Relaxed structures: Pm-3m HoHg(110) on I4/m Nb5Se4(110)

4 cells of HoHg(110) on 3 of Nb5Se4(110), with [1-1-2] along [1-13]; the film is strained by −0.2% and −4.3% in the plane and +2.5% along its normal. The learned potential PET-MAD placed the film on the substrate, for up to three pairs of terminations. DFT then relaxed up to 6 Å on each side of the interface, with the rest of the substrate held and the rest of the film rigid, and the same atoms of each slab alone.

The interface (20 Hg, 20 Ho, 30 Nb and 24 Se atoms), relaxed in r2SCAN+rVV10:
94
Lattice="5.1664 7.0034 0 -5.1664 7.0034 0 0 0 38.4" pbc="T T F"
Se -3.445 5.51 6.686
Se 0 5.51 6.686
Se 3.444 5.51 6.686
Nb 0 0.494 7.115
Nb -1.722 7.498 7.115
Nb 1.723 7.498 7.115
Se -1.721 2.446 7.381
Se 1.724 2.446 7.381
Se 0.002 9.45 7.381
Nb -1.721 4.702 8.629
Nb 1.723 4.702 8.629
Nb 0.001 11.705 8.629
Nb -3.443 6.944 9.099
Nb 0.001 6.944 9.099
Nb 3.445 6.944 9.099
Nb 0 2.243 9.48
Nb -1.722 9.246 9.48
Nb 1.722 9.246 9.48
Se 0 4.592 10.674
Se -1.722 11.595 10.674
Se 1.722 11.595 10.674
Nb -1.722 6.522 11.297
Nb 1.722 6.522 11.297
Nb 0 13.525 11.297
Se -3.444 8.57 11.425
Se 0 8.57 11.425
Se 3.444 8.57 11.425
Se -1.722 5.437 13.666
Se 1.722 5.437 13.666
Se 0 12.44 13.666
Nb -3.444 7.485 13.794
Nb 0 7.485 13.794
Nb 3.444 7.485 13.794
Se 0.011 2.382 14.515
Se -1.733 9.386 14.515
Se 1.722 9.41 14.471
Nb -3.444 4.798 15.618
Nb -0.018 4.787 15.585
Nb 3.463 4.787 15.585
Nb 1.722 7.034 15.973
Nb -0.001 0.024 16.053
Nb -1.721 7.027 16.053
Nb 0.025 9.269 16.542
Nb 3.419 9.27 16.542
Nb -3.444 9.229 16.595
Se 1.722 4.64 17.632
Se -1.713 4.712 17.687
Se -0.009 11.716 17.688
Nb 0.118 6.644 18.182
Nb 3.325 6.644 18.181
Nb -3.444 6.669 18.277
Se 1.722 8.71 18.543
Se -0.051 1.686 18.572
Se -1.672 8.69 18.572
Ho -0.916 4.305 20.42
Ho -0.815 11.307 20.419
Hg 1.718 6.012 20.88
Hg -3.449 5.915 21.141
Ho -0.927 7.722 21.055
Ho 4.362 7.722 21.054
Hg 1.717 2.65 21.203
Hg 1.718 9.566 21.239
Hg -0.906 5.817 23.41
Hg -0.826 12.821 23.409
Hg -0.823 2.59 23.503
Ho 1.718 4.298 23.54
Hg -0.908 9.594 23.504
Ho 1.718 7.696 23.639
Ho 1.718 11.197 23.644
Ho -3.449 7.725 23.664
Hg 1.718 2.474 26.187
Ho -0.866 4.225 26.187
Hg -3.449 5.976 26.187
Hg 1.718 5.976 26.187
Ho -0.866 7.727 26.187
Ho 4.301 7.727 26.187
Hg 1.718 9.478 26.187
Ho -0.866 11.229 26.187
Hg -0.861 2.48 28.91
Ho 1.718 4.224 28.868
Hg -0.861 5.981 28.91
Hg 4.306 5.981 28.91
Ho -3.448 7.725 28.868
Ho 1.718 7.725 28.868
Hg -0.861 9.483 28.91
Ho 1.718 11.227 28.868
Hg 1.714 2.475 31.614
Ho -0.866 4.224 31.581
Hg -3.452 5.977 31.614
Hg 1.714 5.977 31.614
Ho -0.866 7.726 31.581
Ho 4.301 7.726 31.581
Hg 1.714 9.478 31.614
Ho -0.866 11.227 31.581

The strained slab of Pm-3m HoHg(110) alone (20 Hg and 20 Ho atoms), relaxed in r2SCAN+rVV10:
40
Lattice="5.1664 7.0034 0 -5.1664 7.0034 0 0 0 24" pbc="T T F"
Hg 1.719 2.433 6.844
Ho -0.864 4.185 6.816
Hg -3.447 5.935 6.845
Hg 1.719 5.935 6.845
Ho -0.864 7.686 6.814
Ho 4.302 7.686 6.814
Hg 1.719 9.437 6.844
Ho -0.864 11.188 6.816
Hg -0.863 2.432 9.349
Hg -0.863 5.935 9.349
Hg 4.303 5.935 9.349
Hg -0.863 9.435 9.349
Ho 1.72 4.183 9.406
Ho -3.447 7.684 9.405
Ho 1.72 7.684 9.406
Ho 1.72 11.186 9.406
Hg 1.719 2.432 12
Ho -0.865 4.183 12
Hg -3.448 5.934 12
Hg 1.719 5.934 12
Ho -0.865 7.685 12
Ho 4.302 7.685 12
Hg 1.719 9.436 12
Ho -0.865 11.187 12
Hg -0.86 2.438 14.723
Ho 1.719 4.181 14.681
Hg -0.86 5.939 14.723
Hg 4.307 5.939 14.723
Ho -3.447 7.683 14.681
Ho 1.719 7.683 14.681
Hg -0.86 9.441 14.723
Ho 1.719 11.185 14.681
Hg 1.715 2.433 17.427
Ho -0.865 4.182 17.394
Hg -3.451 5.934 17.427
Hg 1.715 5.934 17.427
Ho -0.865 7.683 17.394
Ho 4.301 7.683 17.394
Hg 1.715 9.436 17.427
Ho -0.865 11.185 17.394
